Relaxed surfaces of GeP2Be (Pmma)

Miller indices refer to the conventional cell with roughly a = 3.6 Å, b = 3.7 Å, c = 10.5 Å. A slab's termination, or an adsorbate's site, needn't be the most stable one. Unless it was free, the lattice is the bulk crystal's, which may come from another functional.

A (103) slab (10 Be, 10 Ge and 20 P atoms), relaxed in r2SCAN:
40
Lattice="3.668 0 0 0 15.1466 0 0 0 26.6389" pbc="T T F"
Ge 0 14.301 7.36
P 1.834 0.487 8.019
Be 1.834 2.572 8.229
P 1.834 8.767 8.345
P 0 5.679 8.414
P 0 3.536 8.694
Be 1.834 6.619 8.943
Ge 0 9.844 9.248
Ge 0 12.379 9.223
Be 1.834 0.074 10.177
P 1.834 13.086 10.497
P 0 3.092 10.927
P 0 0.854 11.026
P 1.834 6.076 11.114
Be 1.834 3.966 11.674
Ge 0 9.55 11.724
Ge 0 7.129 12.098
Be 1.834 12.595 12.585
P 1.834 10.453 12.847
P 0 0.509 13.239
P 0 13.407 13.4
P 1.834 3.464 13.792
Be 1.834 1.322 14.054
Ge 0 6.788 14.541
Ge 0 4.366 14.915
Be 1.834 9.95 14.965
P 1.834 7.841 15.525
P 0 13.062 15.613
P 0 10.824 15.712
P 1.834 0.83 16.142
Be 1.834 13.843 16.462
Ge 0 1.538 17.416
Ge 0 4.073 17.391
Be 1.834 7.297 17.695
P 0 10.38 17.945
P 0 8.237 18.225
P 1.834 5.149 18.293
Be 1.834 11.344 18.41
P 1.834 13.43 18.62
Ge 0 14.762 19.279

A (102) slab (8 Be, 8 Ge and 16 P atoms), relaxed in r2SCAN:
32
Lattice="3.668 0 0 0 12.6695 0 0 0 23.9755" pbc="T T F"
P 1.834 4.69 6.774
Ge 0 8.332 6.887
P 0 1.746 7.3
Ge 0 5.872 7.477
Be 1.834 2.71 7.751
Be 1.834 11.4 7.818
P 1.834 9.303 7.976
P 0 12.414 8.073
Ge 0 6.187 9.948
P 1.834 2.684 9.973
Be 1.834 9.346 10.198
P 0 12.432 10.345
Ge 0 3.872 10.758
P 1.834 7.294 10.846
Be 1.834 0.734 10.937
P 0 10.27 10.87
Be 1.834 7.202 13.038
P 1.834 0.642 13.129
P 0 10.335 13.106
Ge 0 4.064 13.218
P 0 8.173 13.631
Be 1.834 11.259 13.777
Ge 0 1.749 14.027
P 1.834 5.251 14.003
P 0 8.191 15.903
P 1.834 11.302 16
Be 1.834 5.226 16.224
Be 1.834 9.206 16.157
Ge 0 2.063 16.498
P 0 6.19 16.675
Ge 0 12.273 17.089
P 1.834 3.246 17.202

A (001) slab (8 Be, 8 Ge and 16 P atoms), relaxed in r2SCAN:
32
Lattice="3.668 0 0 0 7.4245 0 0 0 32.9367" pbc="T T F"
Ge 0.002 0.725 6.717
Ge 0.002 5.675 7.373
P 1.836 0.825 8.31
P 1.836 4.579 8.274
Be 1.836 2.676 9.441
Be 1.836 6.484 9.558
P 0.002 2.739 10.586
P 0.002 6.438 10.665
P 0.002 0.898 11.99
P 0.002 4.565 11.999
Be 1.836 0.89 13.124
Be 1.836 4.574 13.126
P 1.836 2.733 14.279
P 1.836 6.442 14.255
Ge 0.002 2.735 15.708
Ge 0.002 6.443 15.689
Ge 0.002 0.872 17.192
Ge 0.002 4.594 17.205
P 1.836 0.873 18.62
P 1.836 4.593 18.64
Be 1.836 2.72 19.766
Be 1.836 6.458 19.778
P 0.002 2.71 20.895
P 0.002 6.467 20.91
P 0.002 4.581 22.232
P 0.002 0.886 22.31
Be 1.836 4.628 23.339
Be 1.836 0.822 23.455
P 1.836 2.724 24.625
P 1.836 6.395 24.585
Ge 0.002 3.821 25.524
Ge 0.002 6.297 26.178

A (101) slab (6 Be, 6 Ge and 12 P atoms), relaxed in r2SCAN:
24
Lattice="3.668 0 0 0 10.9167 0 0 0 23.8606" pbc="T T F"
P 0 3.284 7.603
Be 1.834 2.311 7.683
Ge 0 9.959 7.686
P 1.834 0.283 8.368
P 1.834 6.453 8.43
Ge 0 7.768 8.865
P 0 3.866 9.693
Be 1.834 4.986 10.029
Be 1.834 0.899 10.495
P 0 1.977 10.873
Ge 0 8.737 11.178
P 1.834 10.052 11.706
P 1.834 5.47 12.155
Ge 0 6.784 12.682
P 0 2.628 12.987
Be 1.834 3.706 13.365
Be 1.834 10.535 13.832
P 0 0.739 14.167
Ge 0 7.753 14.996
P 1.834 9.068 15.43
P 1.834 4.322 15.492
Be 1.834 2.294 16.178
Ge 0 5.563 16.175
P 0 1.321 16.258
